Relaxed crystal structures

Lu2TeO6 (P321), relaxed in r2SCAN+rVV10:
{"group": "P321", "cell": {"a": 8.943, "c": 5.047}, "sites": [["Lu", "3e", 0.3792, 0, 0], ["Lu", "3f", 0.7157, 0, 0.5], ["Te", "1a", 0, 0, 0], ["Te", "2d", "1/3", "2/3", 0.4969], ["O", "6g", 0.1224, 0.9197, 0.7858], ["O", "6g", 0.4132, 0.5438, 0.7137], ["O", "6g", 0.236, 0.7739, 0.2787]]}

Lu2TeO6 (P21/c), relaxed in r2SCAN+rVV10:
{"group": "P2_1/n", "cell": {"a": 7.99, "b": 5.559, "c": 5.355, "beta": 83.41}, "sites": [["Lu", "4e", 0.2329, 0.4278, 0.9568], ["Te", "2b", 0, 0.5, 0.5], ["O", "4e", 0.2094, 0.6022, 0.3294], ["O", "4e", 0.9518, 0.3169, 0.2137], ["O", "4e", 0.1086, 0.2343, 0.653]]}

La2TeO6 (P21/c), no spin, relaxed in r2SCAN+rVV10:
{"group": "P2_1/n", "cell": {"a": 7.843, "b": 6.229, "c": 5.576, "beta": 85.01}, "sites": [["La", "4e", 0.2532, 0.4216, 0.9657], ["Te", "2b", 0, 0.5, 0.5], ["O", "4e", 0.2307, 0.5547, 0.3751], ["O", "4e", 0.9547, 0.348, 0.2112], ["O", "4e", 0.0691, 0.2328, 0.6411]]}

Lu2TeO6 (P21212), relaxed in r2SCAN+rVV10:
{"group": "P2_12_12", "cell": {"a": 5.013, "b": 5.203, "c": 8.991}, "sites": [["Lu", "2a", 0, 0, 0.1192], ["Lu", "2b", 0, 0.5, 0.5403], ["Te", "2a", 0, 0, 0.7614], ["O", "4c", 0.2063, 0.8394, 0.9128], ["O", "4c", 0.2271, 0.2956, 0.7332], ["O", "4c", 0.2152, 0.8357, 0.6087]]}

La2TeO6 (P21), no spin, relaxed in r2SCAN+rVV10:
{"group": "P2_1", "cell": {"a": 5.504, "b": 5.472, "c": 9.02, "beta": 92.54}, "sites": [["La", "2a", 0.2438, 0, 0.4958], ["La", "2a", 0.2488, 0.4671, 0.8644], ["Te", "2a", 0.2131, 0.5136, 0.245], ["O", "2a", 0.0072, 0.2384, 0.6547], ["O", "2a", 0.0256, 0.7622, 0.7093], ["O", "2a", 0.0525, 0.64, 0.0715], ["O", "2a", 0.347, 0.4136, 0.4403], ["O", "2a", 0.4132, 0.3155, 0.1282], ["O", "2a", 0.4487, 0.771, 0.27]]}

Hf2TeO6 (C2/c), relaxed in r2SCAN+rVV10:
{"group": "C2/c", "cell": {"a": 16.778, "b": 5.152, "c": 5.288, "beta": 100.84}, "sites": [["Hf", "8f", 0.1824, 0.2, 0.1992], ["Te", "4e", 0, 0.6889, 0.25], ["O", "8f", 0.0664, 0.4167, 0.1228], ["O", "8f", 0.1236, 0.0861, 0.8366], ["O", "8f", 0.2305, 0.491, 0.4698]]}

Lu2TeO6 (P42/mnm), relaxed in r2SCAN+rVV10:
{"group": "P4_2/mnm", "cell": {"a": 4.869, "c": 9.817}, "sites": [["Lu", "4e", 0, 0, 0.3347], ["Te", "2a", 0, 0, 0], ["O", "4f", 0.2804, 0.2804, 0], ["O", "8j", 0.3152, 0.3152, 0.3522]]}
